Relaxed point defects in BiAuO3 (Pnma)

Each is one defect in a periodic cell, named by the atoms that it adds and removes. Nearby atoms may have rearranged, and its site needn't be the most stable one. Unless it was free, the lattice is the bulk crystal's, which may come from another functional.

Au in place of one O atom (Au17Bi16O47, charge +2, atomic moments summing to 0.9 μB), loosely relaxed in r2SCAN+rVV10:
80
Lattice="0 0 -11.1802 7.4579 6.9348 -5.5901 7.4579 -6.9348 -5.5901" pbc="T T T"
O 14.028 0.304 -20.619
Au 11.226 0.005 -19.526
O 10.628 1.719 -18.668
O 12.114 -0.315 -17.774
Bi 10.527 -1.721 -16.849
Au 7.44 -3.463 -16.727
Bi 11.884 1.752 -16.659
O 8.003 5.187 -15.906
O 7.934 -1.723 -15.847
O 10.357 -3.772 -15.69
O 10.302 0.32 -15.689
O 10.244 3.12 -15.711
O 6.428 0.338 -15.075
O 14.014 0.34 -15.052
O 6.543 -3.784 -14.959
O 6.58 3.106 -15.032
O 11.814 -1.71 -14.863
Bi 8.101 -5.357 -14.091
Bi 8.146 1.721 -14.068
Bi 6.383 -1.608 -13.955
Au 11.226 0 -13.954
Au 11.178 3.451 -13.976
Au 3.758 3.468 -13.943
Bi 6.8 5.129 -13.878
Au 8.919 -2.701 -13.234
O 10.627 1.717 -13.081
O 3.147 1.759 -13.085
O 8.256 -0.393 -12.96
O 8.391 3.741 -12.93
O 4.6 -3.136 -12.253
O 4.599 -0.336 -12.293
O 12.152 -0.302 -12.204
O 4.661 3.784 -12.196
O 6.963 -5.179 -12.111
O 6.907 1.709 -12.066
Bi 3.005 -1.753 -11.26
Au 7.48 -3.431 -11.192
Bi 10.687 -1.723 -11.17
Au 7.451 -0.022 -11.168
Au 7.449 3.444 -11.183
Bi 4.424 1.714 -11.103
Bi 11.877 1.781 -11.082
O 8.012 -1.724 -10.266
O 7.998 5.196 -10.323
O 10.232 3.134 -10.161
O 10.346 -3.759 -10.118
O 2.796 0.333 -10.107
O 10.329 0.31 -10.101
O 6.49 -3.778 -9.398
O 6.55 0.326 -9.433
O 6.535 3.139 -9.43
O 4.265 -1.756 -9.278
O 11.831 -1.732 -9.19
Bi 8.106 -5.165 -8.479
Bi 8.149 1.722 -8.477
Au 3.768 -0.014 -8.391
Au 3.912 3.45 -8.402
Au 11.115 3.45 -8.393
Bi 6.765 -1.741 -8.284
Bi 6.811 5.217 -8.313
O 3.302 1.733 -7.515
O 0.946 -0.365 -7.353
O 8.324 -3.128 -7.306
O 8.373 -0.333 -7.324
O 8.392 3.787 -7.347
O 4.642 -3.142 -6.647
O 4.669 -0.358 -6.637
O 4.752 3.795 -6.616
O 6.912 -5.198 -6.454
O 6.914 1.726 -6.496
Bi 2.999 -1.736 -5.737
Au 0.011 0.009 -5.612
Au 7.439 -0.006 -5.598
Au 7.472 3.451 -5.611
Au 7.465 6.925 -5.612
Bi 4.451 1.693 -5.487
O 2.768 0.344 -4.601
O 4.157 -1.725 -3.688
Au 3.617 0.028 -2.82
O 0.927 -0.298 -1.761

Au in place of one O atom (Au17Bi16O47, charge -2, atomic moments summing to 0.9 μB), loosely relaxed in r2SCAN+rVV10:
80
Lattice="0 0 -11.1802 7.4579 6.9348 -5.5901 7.4579 -6.9348 -5.5901" pbc="T T T"
O 13.912 0.323 -20.787
Au 11.159 -0.021 -19.459
Au 11.159 3.47 -19.462
Au 11.106 -3.489 -19.362
O 10.618 1.726 -18.6
O 12.078 -0.341 -17.722
Au 14.855 -0.004 -16.967
Bi 10.6 -1.799 -16.623
Bi 11.893 1.726 -16.595
O 7.998 -1.755 -16.025
O 7.983 5.209 -16.016
O 10.251 0.362 -15.601
O 10.243 3.077 -15.603
O 10.266 -3.816 -15.453
O 6.466 -3.786 -15.209
O 6.623 0.347 -15.203
O 14.002 0.338 -15.177
O 6.623 3.084 -15.19
O 11.861 -1.612 -14.838
Bi 8.102 -5.209 -14.327
Bi 8.311 1.725 -14.175
Bi 6.771 -1.729 -14.054
Bi 6.781 5.187 -14.043
Au 11.229 0.023 -13.887
Au 11.222 3.417 -13.889
Au 3.641 0.005 -13.783
O 8.286 -3.128 -13.163
O 8.38 -0.353 -13.088
O 8.368 3.792 -13.077
O 3.063 1.725 -12.877
O 10.592 1.719 -12.943
O 6.795 -5.179 -12.295
O 6.901 1.704 -12.252
O 4.62 -3.14 -12.135
O 12.13 -0.371 -12.14
O 4.643 -0.3 -12.06
O 4.651 3.742 -12.051
Au 7.39 -3.451 -11.394
Au 7.448 -0.005 -11.354
Au 14.875 -0.001 -11.345
Au 7.441 3.426 -11.334
Bi 10.563 -1.794 -11.159
Bi 3.132 -1.694 -11.042
Bi 11.888 1.726 -10.989
Bi 4.403 1.72 -10.804
O 7.988 -1.725 -10.454
O 7.957 5.163 -10.447
O 10.273 0.304 -10.051
O 10.265 3.139 -10.048
O 10.11 -3.783 -9.909
O 2.813 0.323 -9.878
O 6.551 -3.795 -9.612
O 6.524 0.32 -9.61
O 6.513 3.096 -9.582
O 4.391 -1.882 -9.251
O 11.674 -1.777 -9.135
Bi 8.181 1.725 -8.673
Bi 8.171 -5.219 -8.624
Bi 6.749 -1.752 -8.488
Bi 6.765 5.203 -8.485
Au 3.718 0.145 -8.04
Au 3.722 3.297 -8.027
O 0.825 -0.347 -7.571
O 8.348 -3.14 -7.496
O 8.392 -0.302 -7.534
O 8.392 3.747 -7.533
O 6.837 -5.196 -6.635
O 4.662 -3.118 -6.553
O 6.913 1.715 -6.579
O 4.704 -0.188 -6.272
Au 2.343 1.711 -6.27
O 4.731 3.633 -6.273
Au 7.417 -3.466 -5.769
Au 7.539 -0.02 -5.766
Au 7.544 3.46 -5.756
Bi 3.084 -1.699 -5.573
Bi 4.881 1.733 -5.026
O 2.599 0.278 -4.31
O 4.211 -1.709 -3.555
O 0.899 -0.337 -1.89
